Relaxed crystal structures

CuAlSnSe4 (I-4), relaxed in HSE06:
{"group": "I-4", "cell": {"a": 5.659, "c": 11.096}, "sites": [["Cu", "2a", 0, 0, 0], ["Al", "2b", 0, 0, 0.5], ["Sn", "2c", 0, 0.5, 0.25], ["Se", "8g", 0.2289, 0.2626, 0.6243]]}

Cu2AlBSe4 (I-4), relaxed in HSE06:
{"group": "I-4", "cell": {"a": 5.466, "c": 10.393}, "sites": [["Cu", "2a", 0, 0, 0], ["Cu", "2c", 0, 0.5, 0.25], ["Al", "2b", 0, 0, 0.5], ["B", "2d", 0, 0.5, 0.75], ["Se", "8g", 0.221, 0.2802, 0.8643]]}

CuAl2PSe2 (I-4m2), relaxed in HSE06:
{"group": "I-4m2", "cell": {"a": 3.901, "c": 16.889}, "sites": [["Cu", "2a", 0, 0, 0], ["Al", "4e", 0, 0, 0.3299], ["P", "2c", 0, 0.5, 0.25], ["Se", "4f", 0, 0.5, 0.5858]]}
